Relaxed surfaces of Ag2HgGeTe4 (I-4)

Miller indices refer to the conventional cell with roughly a = 6.5 Å, c = 12.8 Å. A slab's termination, or an adsorbate's site, needn't be the most stable one. Unless it was free, the lattice is the bulk crystal's, which may come from another functional.

A (213) slab (10 Ag, 5 Ge, 5 Hg and 20 Te atoms), relaxed in r2SCAN+rVV10 with the first 14 atoms held:
40
Lattice="7.6904 0 0 2.646 14.0174 0 0 0 25.7626" pbc="T T F"
Te 6.422 9.753 10.988
Ag 6.244 0.273 11.315
Te 2.432 11.793 11.508
Hg 2.398 2.451 11.903
Te 6.298 13.977 12.306
Ge 6.244 4.628 12.491
Te 7.424 2.316 12.809
Ag 2.398 6.806 13.079
Te 3.776 4.445 13.34
Ag 6.244 8.983 13.666
Te 7.476 6.485 13.86
Hg 2.398 11.161 14.254
Te 3.652 8.669 14.657
Ge 6.244 13.338 14.842
Ge 1.261 1.113 7.342
Te 9.019 10.361 7.595
Te 4.85 12.69 7.888
Hg 7.56 12.707 7.877
Te 6.579 0.813 8.594
Ag 4.973 2.884 8.935
Te 2.325 2.883 9.109
Ag 1.172 5.281 9.501
Te 6.185 5.129 9.887
Hg 5.022 7.609 10.14
Ge 8.901 9.936 10.075
Te 2.305 7.563 10.417
Ag 5.035 12.187 10.585
Te 7.424 11.008 15.164
Ag 7.061 1.627 15.442
Te 3.731 13.266 15.626
Ag 3.37 3.441 15.931
Te 4.639 1.015 16.485
Hg 7.319 5.509 16.619
Te 0.928 3.148 17.081
Ge 3.406 7.728 17.117
Ag 6.797 9.536 17.331
Ag 4.349 11.287 17.282
Te 4.568 5.418 17.443
Te 8.644 7.62 17.998
Te 4.591 9.214 18.891

A (213) slab (10 Ag, 5 Ge, 5 Hg and 20 Te atoms), relaxed in r2SCAN+rVV10 with the first 14 atoms held:
40
Lattice="7.6904 0 0 2.646 14.0174 0 0 0 25.7626" pbc="T T F"
Te 6.422 9.753 10.988
Ag 6.244 0.273 11.315
Te 2.432 11.793 11.508
Hg 2.398 2.451 11.903
Te 6.298 13.977 12.306
Ge 6.244 4.628 12.491
Te 7.424 2.316 12.809
Ag 2.398 6.806 13.079
Te 3.776 4.445 13.34
Ag 6.244 8.983 13.666
Te 7.476 6.485 13.86
Hg 2.398 11.161 14.254
Te 3.652 8.669 14.657
Ge 6.244 13.338 14.842
Ge 1.251 1.114 7.327
Te 9.009 10.352 7.594
Te 4.834 12.69 7.889
Hg 7.546 12.696 7.871
Te 6.565 0.802 8.586
Ag 4.964 2.873 8.947
Te 2.313 2.878 9.104
Ag 1.172 5.281 9.499
Te 6.182 5.121 9.885
Hg 5.03 7.603 10.147
Ge 8.904 9.932 10.076
Te 2.308 7.559 10.415
Ag 5.033 12.19 10.585
Te 7.423 11.009 15.166
Ag 7.114 1.707 15.482
Te 3.737 13.274 15.626
Ag 3.381 3.419 15.924
Te 4.672 1.013 16.469
Hg 7.271 5.497 16.614
Ge 3.375 7.736 17.118
Te 0.957 3.192 17.164
Ag 6.771 9.542 17.328
Ag 4.36 11.294 17.282
Te 4.532 5.427 17.458
Te 8.615 7.623 17.99
Te 4.57 9.214 18.893
